Relaxed crystal structures

Sr3SnSe4 (P4/mmm), relaxed in r2SCAN+rVV10:
{"group": "P4/mmm", "cell": {"a": 4.371, "c": 12.399}, "sites": [["Sr", "1a", 0, 0, 0], ["Sr", "2h", 0.5, 0.5, 0.2531], ["Sn", "1b", 0, 0, 0.5], ["Se", "1c", 0.5, 0.5, 0], ["Se", "1d", 0.5, 0.5, 0.5], ["Se", "2g", 0, 0, 0.2532]]}

Tl3TaSe4 (I-43m), relaxed in PBEsol:
{"group": "I-43m", "cell": {"a": 7.812}, "sites": [["Tl", "6b", 0, 0.5, 0.5], ["Ta", "2a", 0, 0, 0], ["Se", "8c", 0.1771, 0.1771, 0.1771]]}

PdPt3Se4 (Cmmm), relaxed in r2SCAN+rVV10:
{"group": "Cmmm", "cell": {"a": 7.283, "b": 7.283, "c": 6.456}, "sites": [["Pd", "2a", 0, 0, 0], ["Pt", "2b", 0.5, 0, 0], ["Pt", "4f", 0.25, 0.25, 0.5], ["Se", "8n", 0, 0.2503, 0.2509]]}

Na3VSe4 (I-43m), relaxed in r2SCAN+rVV10:
{"group": "I-43m", "cell": {"a": 7.274}, "sites": [["Na", "6b", 0, 0.5, 0.5], ["V", "2a", 0, 0, 0], ["Se", "8c", 0.1818, 0.1818, 0.1818]]}

MgHg3Se4 (P-4m2), relaxed in r2SCAN+rVV10:
{"group": "P-4m2", "cell": {"a": 4.319, "c": 12.1}, "sites": [["Mg", "1a", 0, 0, 0], ["Hg", "2f", 0.5, 0.5, 0.2438], ["Hg", "1d", 0, 0, 0.5], ["Se", "2g", 0, 0.5, 0.1148], ["Se", "2g", 0, 0.5, 0.628]]}

MgHg3Se4 (R3m), relaxed in r2SCAN+rVV10:
{"group": "R3m", "cell": {"a": 4.315, "c": 42.039}, "sites": [["Mg", "3a", 0, 0, 0], ["Hg", "3a", 0, 0, 0.2529], ["Hg", "3a", 0, 0, 0.5009], ["Hg", "3a", 0, 0, 0.7496], ["Se", "3a", 0, 0, 0.0612], ["Se", "3a", 0, 0, 0.3165], ["Se", "3a", 0, 0, 0.5642], ["Se", "3a", 0, 0, 0.8127]]}
